Relaxed structures from a DFT study of an adlayer of SiH3 on W(110)

They can include metastable forms and reference structures, such as a clean host or a free molecule. Learned potentials proposed many of the starting structures, and made any amorphous part.

A slab (H21Si7W64), relaxed in rev-vdW-DF2 with the first 32 atoms held:
92
Lattice="10.9878 0 0 -3.6626 10.3594 0 0 0 22.5" pbc="T T F"
W 0 0 6
W 2.747 0 6
W 5.494 0 6
W 8.241 0 6
W -0.916 2.59 6
W 1.831 2.59 6
W 4.578 2.59 6
W 7.325 2.59 6
W -1.831 5.18 6
W 0.916 5.18 6
W 3.663 5.18 6
W 6.41 5.18 6
W -2.747 7.769 6
W 0 7.769 6
W 2.747 7.769 6
W 5.494 7.769 6
W 0.916 1.295 8.243
W 3.663 1.295 8.243
W 6.41 1.295 8.243
W 9.156 1.295 8.243
W 0 3.885 8.243
W 2.747 3.885 8.243
W 5.494 3.885 8.243
W 8.241 3.885 8.243
W -0.916 6.475 8.243
W 1.831 6.475 8.243
W 4.578 6.475 8.243
W 7.325 6.475 8.243
W -1.831 9.064 8.243
W 0.916 9.064 8.243
W 3.663 9.064 8.243
W 6.41 9.064 8.243
W 8.252 0.009 10.471
W -0.913 2.593 10.46
W 1.837 2.597 10.47
W 4.585 2.585 10.487
W 7.334 2.594 10.469
W -1.829 5.191 10.478
W 0.913 5.18 10.479
W 3.655 5.184 10.486
W 6.402 5.175 10.468
W -2.746 7.772 10.492
W -0.007 7.768 10.504
W 2.736 7.766 10.473
W 5.489 7.771 10.487
W -3.654 10.354 10.496
W -0.917 10.358 10.495
W 1.825 10.35 10.482
W 0.912 1.315 12.696
W 3.64 1.333 12.704
W 6.434 1.293 12.715
W 9.196 1.299 12.698
W -0.023 3.858 12.673
W 2.781 3.855 12.722
W 5.469 3.914 12.713
W 8.242 3.883 12.671
W -0.896 6.445 12.738
W 4.609 6.439 12.721
W 7.297 6.448 12.68
W 6.424 9.032 12.732
W 0.916 9.083 12.727
W 3.667 9.062 12.682
W 1.84 6.484 12.754
W -1.816 9.089 12.781
H 9.379 1.224 14.533
H -0.076 3.808 14.525
H 8.248 3.859 14.529
H 7.266 6.333 14.519
H 1.62 6.768 14.527
Si 5.142 0.393 14.608
H 3.758 1.356 14.558
Si 6.884 2.87 14.589
H 2.751 3.782 14.582
H 5.528 3.937 14.577
Si 1.319 4.75 14.577
H -1.006 6.36 14.601
H 4.63 6.489 14.588
Si -2.393 7.365 14.592
Si 3.29 7.574 14.587
H 6.282 9.087 14.587
H -1.618 9.194 14.617
H 0.794 9.202 14.574
Si 4.888 10.088 14.579
Si 1.303 0.416 14.974
H -3.464 10.276 15.873
H 2.409 0.629 15.977
H 1.275 4.989 16.048
H 5.291 0.364 16.097
H 6.95 2.737 16.078
H -2.476 7.561 16.067
H 3.114 7.605 16.072
H 4.699 10.142 16.06

A slab (H21Si7W64), relaxed in rev-vdW-DF2 with the first 32 atoms held:
92
Lattice="10.9878 0 0 -3.6626 10.3594 0 0 0 22.5" pbc="T T F"
W 0 0 6
W 2.747 0 6
W 5.494 0 6
W 8.241 0 6
W -0.916 2.59 6
W 1.831 2.59 6
W 4.578 2.59 6
W 7.325 2.59 6
W -1.831 5.18 6
W 0.916 5.18 6
W 3.663 5.18 6
W 6.41 5.18 6
W -2.747 7.769 6
W 0 7.769 6
W 2.747 7.769 6
W 5.494 7.769 6
W 0.916 1.295 8.243
W 3.663 1.295 8.243
W 6.41 1.295 8.243
W 9.156 1.295 8.243
W 0 3.885 8.243
W 2.747 3.885 8.243
W 5.494 3.885 8.243
W 8.241 3.885 8.243
W -0.916 6.475 8.243
W 1.831 6.475 8.243
W 4.578 6.475 8.243
W 7.325 6.475 8.243
W -1.831 9.064 8.243
W 0.916 9.064 8.243
W 3.663 9.064 8.243
W 6.41 9.064 8.243
W 0.006 0.005 10.48
W 2.744 0 10.484
W 5.482 0.011 10.491
W 1.827 2.596 10.513
W 4.573 2.592 10.484
W 7.324 2.581 10.473
W 10.064 2.592 10.481
W -1.817 5.186 10.504
W 0.921 5.182 10.473
W 3.662 5.176 10.478
W 6.421 5.176 10.473
W 0.004 7.786 10.467
W 2.75 7.781 10.469
W 5.498 7.765 10.482
W 8.231 7.767 10.481
W 4.568 10.333 10.463
W 0.936 1.309 12.715
W 6.457 1.275 12.722
W 9.136 1.269 12.665
W 2.782 3.897 12.735
W 5.51 3.894 12.679
W 8.236 3.861 12.72
W 7.303 6.444 12.714
W -0.919 6.493 12.713
W 1.827 6.514 12.652
W 4.593 6.46 12.671
W -1.844 9.048 12.696
W 0.937 9.047 12.728
W 3.614 9.066 12.711
W 3.652 1.287 12.77
W 0.011 3.896 12.769
W 6.413 9.065 12.75
H 5.826 10.357 13.994
H 3.287 1.419 14.531
H 5.487 3.953 14.534
H 4.554 6.444 14.525
H 1.941 6.655 14.487
H 6.56 1.331 14.578
H 0.802 1.446 14.573
Si -0.736 2.18 14.588
Si 5.119 2.312 14.59
H 0.01 3.792 14.581
H 2.758 4.027 14.603
H 8.111 3.956 14.551
Si 1.394 5.07 14.584
Si 8.791 5.542 14.605
H 7.232 6.234 14.555
Si 5.055 8.044 14.604
H 0.98 9.003 14.583
H 3.622 9.013 14.577
Si -0.53 9.865 14.619
Si -3.146 8.991 14.911
H 8.063 7.858 15.874
H -3.434 10.131 15.858
H -0.811 2.343 16.075
H 4.905 2.274 16.065
H 1.177 5.07 16.06
H 8.895 5.471 16.099
H 5.159 8.03 16.097
H -0.492 10.082 16.099

A slab (H24Si8W64), relaxed in rev-vdW-DF2 with the first 32 atoms held:
96
Lattice="10.9878 0 0 -3.6626 10.3594 0 0 0 22.5" pbc="T T F"
W 0 0 6
W 2.747 0 6
W 5.494 0 6
W 8.241 0 6
W -0.916 2.59 6
W 1.831 2.59 6
W 4.578 2.59 6
W 7.325 2.59 6
W -1.831 5.18 6
W 0.916 5.18 6
W 3.663 5.18 6
W 6.41 5.18 6
W -2.747 7.769 6
W 0 7.769 6
W 2.747 7.769 6
W 5.494 7.769 6
W 0.916 1.295 8.243
W 3.663 1.295 8.243
W 6.41 1.295 8.243
W 9.156 1.295 8.243
W 0 3.885 8.243
W 2.747 3.885 8.243
W 5.494 3.885 8.243
W 8.241 3.885 8.243
W -0.916 6.475 8.243
W 1.831 6.475 8.243
W 4.578 6.475 8.243
W 7.325 6.475 8.243
W -1.831 9.064 8.243
W 0.916 9.064 8.243
W 3.663 9.064 8.243
W 6.41 9.064 8.243
W 5.489 0.003 10.487
W 8.245 0.011 10.501
W 1.844 2.606 10.463
W 4.585 2.591 10.509
W 7.317 2.581 10.506
W 10.058 2.582 10.463
W -1.818 5.198 10.457
W 0.936 5.176 10.489
W 3.67 5.168 10.501
W 6.4 5.169 10.468
W -2.749 7.777 10.488
W 0.001 7.766 10.51
W 2.734 7.76 10.457
W 5.503 7.79 10.465
W -0.926 10.341 10.465
W 7.319 10.357 10.497
W 3.624 1.24 12.623
W 0.926 1.355 12.62
W -0.026 3.863 12.631
W 8.254 3.942 12.621
W 4.598 6.538 12.615
W 7.312 6.459 12.64
W 3.616 9.045 12.623
W -0.883 6.407 12.725
W 0.916 9.046 12.71
W 6.425 1.236 12.847
W 9.22 1.303 12.841
W 2.758 3.838 12.829
W 1.859 6.484 12.785
W -1.775 9.044 12.788
W 6.429 9.015 12.804
W 5.538 3.895 12.856
H 3.509 1.094 14.478
H 1.073 1.478 14.475
H -0.113 3.751 14.463
H 8.41 4.099 14.47
H 7.298 6.348 14.503
H 4.709 6.699 14.471
H 3.59 8.869 14.46
H 6.036 0.941 14.622
H 9.386 1.786 14.607
Si 4.743 2.18 14.581
Si 7.779 2.571 14.577
H 2.414 3.574 14.593
H 5.678 4.36 14.616
Si 1.055 4.948 14.577
Si 4.033 5.197 14.572
H -1.089 6.235 14.586
Si -2.361 7.337 14.581
H 6.072 8.694 14.584
H 0.933 9.271 14.587
H -1.518 9.42 14.554
Si 4.81 9.947 14.571
Si -3.151 10.284 14.554
Si 1.379 7.739 14.968
H 0.232 7.483 15.909
H 2.517 8.001 15.922
H -3.338 10.21 16.033
H 4.721 2.382 16.059
H 7.579 2.519 16.055
H 1.032 4.937 16.073
H 3.872 5.134 16.054
H -2.439 7.585 16.051
H 4.783 10.142 16.051

A slab (H24Si8W64), relaxed in rev-vdW-DF2 with the first 32 atoms held:
96
Lattice="10.9878 0 0 -3.6626 10.3594 0 0 0 22.5" pbc="T T F"
W 0 0 6
W 2.747 0 6
W 5.494 0 6
W 8.241 0 6
W -0.916 2.59 6
W 1.831 2.59 6
W 4.578 2.59 6
W 7.325 2.59 6
W -1.831 5.18 6
W 0.916 5.18 6
W 3.663 5.18 6
W 6.41 5.18 6
W -2.747 7.769 6
W 0 7.769 6
W 2.747 7.769 6
W 5.494 7.769 6
W 0.916 1.295 8.243
W 3.663 1.295 8.243
W 6.41 1.295 8.243
W 9.156 1.295 8.243
W 0 3.885 8.243
W 2.747 3.885 8.243
W 5.494 3.885 8.243
W 8.241 3.885 8.243
W -0.916 6.475 8.243
W 1.831 6.475 8.243
W 4.578 6.475 8.243
W 7.325 6.475 8.243
W -1.831 9.064 8.243
W 0.916 9.064 8.243
W 3.663 9.064 8.243
W 6.41 9.064 8.243
W 5.503 0.02 10.462
W 8.248 0.007 10.504
W 1.841 2.61 10.462
W 4.585 2.596 10.504
W 7.321 2.581 10.504
W 10.057 2.574 10.462
W -1.822 5.199 10.461
W 0.922 5.186 10.504
W 3.659 5.171 10.504
W 6.394 5.164 10.462
W -2.74 7.776 10.504
W -0.004 7.761 10.504
W 2.731 7.754 10.462
W 5.503 7.789 10.462
W -0.931 10.344 10.462
W 7.322 10.351 10.504
W 0.93 1.347 12.613
W 3.618 1.264 12.614
W -0.045 3.854 12.613
W 8.255 3.937 12.614
W 7.281 6.443 12.614
W 4.592 6.527 12.613
W 3.618 9.034 12.613
W 0.93 9.117 12.614
W 6.438 1.235 12.842
W 9.223 1.288 12.842
W 2.774 3.825 12.841
W 5.559 3.878 12.842
W -0.888 6.414 12.842
W 1.897 6.469 12.842
W 6.438 9.004 12.841
W -1.765 9.059 12.842
H 3.529 1.082 14.471
H 1.073 1.492 14.471
H -0.133 3.672 14.472
H 8.397 4.082 14.472
H 7.192 6.262 14.472
H 4.734 6.67 14.473
H 3.53 8.853 14.473
H 1.072 9.262 14.472
H 6.027 0.91 14.609
H 9.393 1.783 14.608
Si 4.766 2.164 14.574
Si 7.788 2.556 14.574
H 2.366 3.501 14.608
H 5.729 4.372 14.609
Si 1.101 4.755 14.574
Si 4.124 5.147 14.574
H -1.296 6.09 14.609
H 2.068 6.962 14.608
Si -2.562 7.346 14.574
Si 0.462 7.736 14.574
H 6.029 8.678 14.608
H -1.597 9.553 14.609
Si 4.765 9.934 14.574
Si -3.201 10.327 14.574
H 4.747 2.377 16.053
H 7.582 2.502 16.053
H 1.084 4.968 16.053
H 3.917 5.092 16.053
H -2.58 7.558 16.053
H 0.257 7.683 16.053
H 4.748 10.146 16.053
H -3.407 10.273 16.052

A slab (H24Si8W64), relaxed in rev-vdW-DF2 with the first 32 atoms held:
96
Lattice="10.9878 0 0 -3.6626 10.3594 0 0 0 22.5" pbc="T T F"
W 0 0 6
W 2.747 0 6
W 5.494 0 6
W 8.241 0 6
W -0.916 2.59 6
W 1.831 2.59 6
W 4.578 2.59 6
W 7.325 2.59 6
W -1.831 5.18 6
W 0.916 5.18 6
W 3.663 5.18 6
W 6.41 5.18 6
W -2.747 7.769 6
W 0 7.769 6
W 2.747 7.769 6
W 5.494 7.769 6
W 0.916 1.295 8.243
W 3.663 1.295 8.243
W 6.41 1.295 8.243
W 9.156 1.295 8.243
W 0 3.885 8.243
W 2.747 3.885 8.243
W 5.494 3.885 8.243
W 8.241 3.885 8.243
W -0.916 6.475 8.243
W 1.831 6.475 8.243
W 4.578 6.475 8.243
W 7.325 6.475 8.243
W -1.831 9.064 8.243
W 0.916 9.064 8.243
W 3.663 9.064 8.243
W 6.41 9.064 8.243
W 5.49 0.005 10.48
W 8.241 0.009 10.504
W 10.976 0 10.497
W 1.843 2.603 10.451
W 4.598 2.588 10.496
W 7.329 2.579 10.506
W 10.065 2.587 10.469
W -1.815 5.198 10.46
W 0.936 5.18 10.499
W 3.668 5.171 10.508
W 6.4 5.171 10.471
W -0.002 7.762 10.503
W 2.728 7.751 10.468
W 5.496 7.782 10.469
W 8.234 7.777 10.49
W -0.931 10.342 10.459
W 3.624 1.248 12.61
W 0.934 1.356 12.618
W 0.005 3.871 12.65
W 8.276 3.945 12.624
W 4.583 6.518 12.646
W 7.303 6.462 12.643
W 3.608 9.041 12.632
W -0.884 6.421 12.716
W 0.898 9.065 12.689
W 9.222 1.306 12.843
W 2.813 3.858 12.761
W 5.58 3.887 12.823
W 1.843 6.515 12.825
W -1.795 9.046 12.779
W 6.415 9.01 12.802
W 6.42 1.243 12.866
H 3.426 1.173 14.461
H 1.079 1.476 14.472
H -0.165 3.825 14.495
H 8.417 4.099 14.474
H 7.304 6.333 14.504
H 4.693 6.609 14.486
H 3.627 8.805 14.454
H 0.674 9.488 14.502
Si -3.194 10.297 14.546
H 6.052 0.943 14.628
H 9.383 1.782 14.611
Si 4.698 2.216 14.564
Si 7.775 2.575 14.579
H 5.737 4.365 14.588
Si 1.294 4.628 14.603
Si 4.068 5.057 14.597
H -1.072 6.246 14.58
Si -2.35 7.317 14.58
H 6.065 8.693 14.581
H -1.611 9.404 14.565
Si 4.796 9.95 14.569
H 2.096 6.513 14.663
Si 1.283 8.027 14.981
H 0.177 7.571 15.883
H 4.71 2.397 16.047
H -2.438 7.581 16.047
H 2.358 8.426 15.953
H 4.765 10.136 16.049
H -3.379 10.228 16.026
H 7.585 2.534 16.06
H 1.219 4.838 16.082
H 4.004 5.089 16.092

A slab (H24Si8W64), relaxed in rev-vdW-DF2 with the first 32 atoms held:
96
Lattice="10.9878 0 0 -3.6626 10.3594 0 0 0 22.5" pbc="T T F"
W 0 0 6
W 2.747 0 6
W 5.494 0 6
W 8.241 0 6
W -0.916 2.59 6
W 1.831 2.59 6
W 4.578 2.59 6
W 7.325 2.59 6
W -1.831 5.18 6
W 0.916 5.18 6
W 3.663 5.18 6
W 6.41 5.18 6
W -2.747 7.769 6
W 0 7.769 6
W 2.747 7.769 6
W 5.494 7.769 6
W 0.916 1.295 8.243
W 3.663 1.295 8.243
W 6.41 1.295 8.243
W 9.156 1.295 8.243
W 0 3.885 8.243
W 2.747 3.885 8.243
W 5.494 3.885 8.243
W 8.241 3.885 8.243
W -0.916 6.475 8.243
W 1.831 6.475 8.243
W 4.578 6.475 8.243
W 7.325 6.475 8.243
W -1.831 9.064 8.243
W 0.916 9.064 8.243
W 3.663 9.064 8.243
W 6.41 9.064 8.243
W 1.829 2.582 10.488
W 4.576 2.582 10.487
W 7.323 2.582 10.488
W 10.07 2.582 10.487
W -1.817 5.177 10.479
W 0.93 5.177 10.479
W 3.677 5.176 10.479
W 6.424 5.177 10.479
W -0.003 7.762 10.487
W 2.745 7.762 10.488
W 5.491 7.762 10.487
W 8.238 7.762 10.488
W -3.648 10.357 10.48
W -0.901 10.356 10.479
W 1.846 10.356 10.479
W 4.593 10.356 10.479
W 0.975 1.291 12.713
W 3.722 1.291 12.712
W 6.469 1.291 12.713
W 9.216 1.291 12.713
W -0.021 3.861 12.719
W 2.726 3.861 12.718
W 5.473 3.861 12.719
W 8.219 3.861 12.718
W -0.856 6.47 12.714
W 1.89 6.471 12.712
W 4.638 6.471 12.713
W 7.385 6.471 12.713
W -1.853 9.04 12.719
W 0.895 9.04 12.718
W 3.641 9.041 12.719
W 6.388 9.041 12.718
H 2.241 0.294 13.684
H 4.989 0.295 13.683
H 7.736 0.295 13.684
H 10.483 0.295 13.684
H 0.407 5.473 13.687
H 3.158 5.475 13.683
H 5.904 5.474 13.685
H 8.652 5.474 13.683
H 1.067 1.45 14.621
H 3.812 1.448 14.619
H 6.56 1.449 14.62
H 9.306 1.449 14.62
H -0.765 6.629 14.62
H 1.981 6.627 14.62
H 4.73 6.63 14.62
H 7.474 6.628 14.62
Si 1.324 3.076 14.673
Si 4.069 3.074 14.672
Si 6.817 3.076 14.672
Si 9.562 3.076 14.672
Si -0.508 8.256 14.672
Si 2.238 8.254 14.672
Si 4.985 8.256 14.672
Si 7.732 8.255 14.672
H 1.31 3.162 16.172
H 4.059 3.156 16.171
H 6.804 3.16 16.171
H 9.554 3.158 16.171
H -0.521 8.339 16.171
H 2.228 8.336 16.171
H 4.974 8.341 16.171
H 7.722 8.337 16.171
